Relaxed surfaces of ReV6Fe (I4/mmm)

Miller indices refer to the conventional cell with roughly a = 4.2 Å, c = 11.8 Å. A slab's termination, or an adsorbate's site, needn't be the most stable one. Unless it was free, the lattice is the bulk crystal's, which may come from another functional.

A (100) slab (6 Fe, 6 Re and 36 V atoms), relaxed in r2SCAN:
48
Lattice="4.1821 0 0 0 11.974 0 0 0 25.0154" pbc="T T F"
V 2.091 1.467 7.326
V 0 2.983 7.3
V 2.091 4.526 7.273
V 2.091 7.448 7.273
V 0 8.991 7.3
V 2.091 10.507 7.326
Re 0 0 7.357
Fe 0 5.987 7.376
Fe 2.091 0 9.369
V 0 1.489 9.356
V 2.091 2.988 9.35
V 0 4.48 9.356
Re 2.091 5.987 9.381
V 0 7.494 9.356
V 2.091 8.986 9.35
V 0 10.485 9.356
Re 0 0 11.466
V 2.091 1.494 11.464
V 0 2.996 11.459
V 2.091 4.489 11.465
Fe 0 5.987 11.465
V 2.091 7.485 11.465
V 0 8.978 11.459
V 2.091 10.48 11.464
Re 2.091 5.987 13.549
Fe 2.091 0 13.551
V 0 1.498 13.551
V 2.091 2.991 13.556
V 0 4.493 13.551
V 0 7.481 13.551
V 2.091 8.983 13.556
V 0 10.476 13.551
Re 0 0 15.634
Fe 0 5.987 15.646
V 2.091 1.507 15.659
V 0 2.999 15.665
V 2.091 4.498 15.659
V 2.091 7.476 15.659
V 0 8.975 15.665
V 2.091 10.467 15.659
Fe 2.091 0 17.64
V 0 1.461 17.742
V 2.091 3.003 17.716
V 0 4.52 17.689
Re 2.091 5.987 17.657
V 0 7.454 17.689
V 2.091 8.971 17.716
V 0 10.513 17.742

A (001) slab (2 Fe, 2 Re and 12 V atoms, net moment 5.9 μB), relaxed in r2SCAN with the first 8 atoms held:
16
Lattice="4.1821 0 0 0 4.1821 0 0 0 25.0342" pbc="T T F"
Re 0 0 10.275
Fe 2.091 2.091 10.275
V 2.091 0 11.767
V 0 2.091 11.767
V 0 0 13.271
V 2.091 2.091 13.267
V 2.091 0 14.771
V 0 2.091 14.771
V 0 0 7.204
V 2.091 2.091 7.213
V 2.091 0 8.794
V 0 2.091 8.794
Fe 0 0 16.316
Re 2.091 2.091 16.307
V 2.091 0 17.73
V 0 2.091 17.73

A (114) slab (10 Fe, 10 Re and 60 V atoms), relaxed in r2SCAN:
80
Lattice="5.9144 0 0 0 16.8315 0 0 0 22.9821" pbc="T T F"
V 1.497 1.971 7.313
V 4.417 1.971 7.313
V 2.957 4.065 7.299
V 0 4.161 7.3
V 1.462 6.296 7.303
V 4.453 6.296 7.303
V 1.46 10.387 7.313
V 4.455 10.387 7.313
V 0 12.481 7.299
V 2.957 12.577 7.3
V 1.496 14.712 7.303
V 4.419 14.712 7.303
Re 0 8.359 7.362
Fe 2.957 8.357 7.414
Fe 0 16.773 7.414
Re 2.957 16.775 7.362
V 0 2.046 9.367
V 2.957 2.045 9.399
V 1.476 4.14 9.379
V 4.438 4.14 9.379
Fe 0 6.219 9.368
Re 2.957 6.232 9.366
V 1.469 8.348 9.406
V 4.446 8.348 9.406
V 0 10.461 9.399
V 2.957 10.462 9.367
V 1.481 12.556 9.379
V 4.433 12.556 9.379
Re 0 14.648 9.366
Fe 2.957 14.635 9.368
V 1.489 16.764 9.406
V 4.426 16.764 9.406
V 1.48 2.063 11.483
V 4.434 2.063 11.483
Re 0 4.157 11.491
Fe 2.957 4.157 11.491
V 1.48 6.25 11.499
V 4.434 6.25 11.499
V 0 8.364 11.496
V 2.957 8.365 11.486
V 1.477 10.479 11.483
V 4.437 10.479 11.483
Fe 0 12.572 11.491
Re 2.957 12.572 11.491
V 1.477 14.665 11.499
V 4.437 14.665 11.499
V 0 16.781 11.486
V 2.957 16.78 11.496
Fe 0 2.094 13.614
Re 2.957 2.081 13.616
V 1.476 4.173 13.603
V 4.438 4.173 13.603
V 0 6.267 13.615
V 2.957 6.268 13.583
V 1.489 8.381 13.576
V 4.426 8.381 13.576
Re 0 10.497 13.616
Fe 2.957 10.51 13.614
V 1.481 12.589 13.603
V 4.433 12.589 13.603
V 0 14.684 13.583
V 2.957 14.683 13.615
V 1.469 16.797 13.576
V 4.446 16.797 13.576
Fe 0 8.372 15.568
Re 2.957 8.37 15.621
Re 0 16.786 15.621
Fe 2.957 16.787 15.568
V 1.462 2.017 15.679
V 4.453 2.017 15.679
V 0 4.152 15.682
V 2.957 4.248 15.683
V 1.497 6.342 15.669
V 4.417 6.342 15.669
V 1.496 10.433 15.679
V 4.419 10.433 15.679
V 2.957 12.568 15.682
V 0 12.663 15.683
V 1.46 14.757 15.669
V 4.455 14.757 15.669

A (101) slab (6 Fe, 6 Re and 36 V atoms), relaxed in r2SCAN:
48
Lattice="4.1821 0 0 0 12.6833 0 0 0 26.4047" pbc="T T F"
Fe 2.091 12.094 7.478
V 0 0.768 7.803
V 2.091 7.037 7.916
V 2.091 2.208 8.321
V 0 8.546 8.31
V 0 3.62 8.786
V 2.091 9.905 8.781
Re 0 11.303 9.191
Re 2.091 4.958 9.323
V 2.091 0.041 9.737
V 0 6.384 9.694
V 0 1.46 10.221
V 2.091 7.781 10.214
V 2.091 2.864 10.728
V 0 9.208 10.716
Fe 0 4.26 11.235
Fe 2.091 10.621 11.207
V 2.091 5.685 11.732
V 0 12.03 11.708
V 2.091 0.764 12.217
V 0 7.098 12.204
V 0 2.175 12.708
V 2.091 8.523 12.693
Re 2.091 3.58 13.22
Re 0 9.929 13.185
V 0 4.986 13.712
V 2.091 11.334 13.697
V 0 0.062 14.188
V 2.091 6.411 14.201
V 2.091 1.479 14.697
V 0 7.824 14.672
Fe 0 2.888 15.197
Fe 2.091 9.249 15.17
V 2.091 4.301 15.689
V 0 10.645 15.677
V 0 5.728 16.191
V 2.091 12.049 16.184
V 0 0.784 16.667
V 2.091 7.125 16.71
Re 0 8.551 17.082
Re 2.091 2.206 17.214
V 0 3.604 17.624
V 2.091 9.889 17.619
V 2.091 4.963 18.095
V 0 11.301 18.084
V 0 6.472 18.489
V 2.091 0.057 18.602
Fe 0 1.415 18.926

A (112) slab (8 Fe, 8 Re and 48 V atoms, net moment 1.5 μB), relaxed in r2SCAN:
64
Lattice="5.9144 0 0 0 13.355 0 0 0 25.1674" pbc="T T F"
V 0 9.494 7.421
V 2.957 9.54 7.354
V 1.492 0.665 8.033
V 4.422 0.665 8.033
V 1.522 7.401 7.991
V 4.392 7.401 7.991
Fe 0 12.113 8.639
Re 2.957 12.108 8.613
Re 2.957 5.444 8.654
Fe 0 5.485 8.681
V 1.472 3.44 9.22
V 4.443 3.44 9.22
V 1.484 10.086 9.294
V 4.431 10.086 9.294
V 0 1.382 9.901
V 2.957 1.399 9.907
V 0 8.065 9.91
V 2.957 8.079 9.941
V 1.493 6.059 10.598
V 4.421 6.059 10.598
V 1.483 12.739 10.594
V 4.431 12.739 10.594
Fe 2.957 4.041 11.237
Re 0 4.059 11.231
Re 0 10.74 11.279
Fe 2.957 10.736 11.261
V 1.48 2.076 11.905
V 4.435 2.076 11.905
V 1.479 8.738 11.914
V 4.435 8.738 11.914
V 0 0.077 12.574
V 2.957 0.073 12.576
V 0 6.733 12.592
V 2.957 6.729 12.593
V 1.477 4.731 13.263
V 4.437 4.731 13.263
V 1.478 11.424 13.253
V 4.436 11.424 13.253
Re 2.957 2.748 13.937
Fe 0 2.765 13.93
Fe 0 9.426 13.906
Re 2.957 9.422 13.888
V 1.464 0.748 14.57
V 4.45 0.748 14.57
V 1.474 7.423 14.574
V 4.44 7.423 14.574
V 0 12.083 15.226
V 0 5.408 15.261
V 2.957 5.425 15.267
V 2.957 12.097 15.257
V 1.486 3.367 15.947
V 4.429 3.367 15.947
V 1.473 10.076 15.873
V 4.441 10.076 15.873
Fe 2.957 1.321 16.486
Re 0 1.363 16.513
Fe 2.957 8.049 16.528
Re 0 8.053 16.555
V 1.465 6.141 17.134
V 4.45 6.141 17.134
V 1.435 12.761 17.177
V 4.479 12.761 17.177
V 2.957 10.668 17.746
V 0 10.622 17.813

A (104) slab (10 Fe, 10 Re and 60 V atoms), relaxed in r2SCAN:
80
Lattice="4.1821 0 0 0 20.5723 0 0 0 25.522" pbc="T T F"
V 2.091 2.488 7.348
V 2.091 10.238 7.277
V 2.091 17.829 7.343
V 2.091 20.465 7.313
V 2.091 7.526 7.373
V 2.091 12.833 7.353
Fe 2.091 5.004 7.522
Re 2.091 15.378 7.478
V 0 0.872 8.52
Re 0 3.376 8.494
V 0 5.939 8.5
V 0 8.531 8.502
V 0 11.153 8.496
Fe 0 13.697 8.506
V 0 16.253 8.514
V 0 18.84 8.501
Fe 2.091 1.684 9.664
V 2.091 4.249 9.731
V 2.091 6.838 9.701
V 2.091 9.408 9.667
Re 2.091 11.987 9.696
V 2.091 14.592 9.724
V 2.091 17.159 9.723
V 2.091 19.705 9.692
Re 0 0.004 10.932
V 0 2.563 10.941
V 0 5.139 10.938
V 0 7.717 10.927
Fe 0 10.288 10.91
V 0 12.868 10.933
V 0 15.44 10.969
V 0 18.017 10.956
V 2.091 6.013 12.148
Re 2.091 8.579 12.135
V 2.091 11.149 12.14
V 2.091 0.869 12.153
V 2.091 3.428 12.161
V 2.091 13.728 12.167
V 2.091 16.319 12.163
Fe 2.091 18.883 12.162
V 0 1.758 13.362
V 0 4.316 13.369
Fe 0 6.875 13.36
V 0 9.438 13.359
V 0 12.029 13.355
V 0 14.608 13.381
Re 0 17.178 13.386
V 0 19.745 13.375
V 2.091 0.046 14.585
V 2.091 2.622 14.582
Re 2.091 5.181 14.591
V 2.091 7.741 14.566
V 2.091 10.317 14.553
V 2.091 12.889 14.588
Fe 2.091 15.47 14.611
V 2.091 18.04 14.595
V 0 0.936 15.791
V 0 6.053 15.831
V 0 8.599 15.798
V 0 11.166 15.797
Re 0 13.77 15.826
V 0 18.92 15.821
Fe 0 3.502 15.858
V 0 16.349 15.854
Re 2.091 1.81 17.028
V 2.091 4.314 17.003
V 2.091 6.918 17.02
V 2.091 9.506 17.007
Fe 2.091 12.061 17.015
V 2.091 14.604 17.026
V 2.091 17.225 17.02
V 2.091 19.818 17.022
Fe 0 0.181 18
Re 0 10.38 18.044
V 0 18.23 18.148
V 0 2.698 18.174
V 0 5.293 18.209
V 0 7.928 18.179
V 0 12.925 18.169
V 0 15.518 18.245
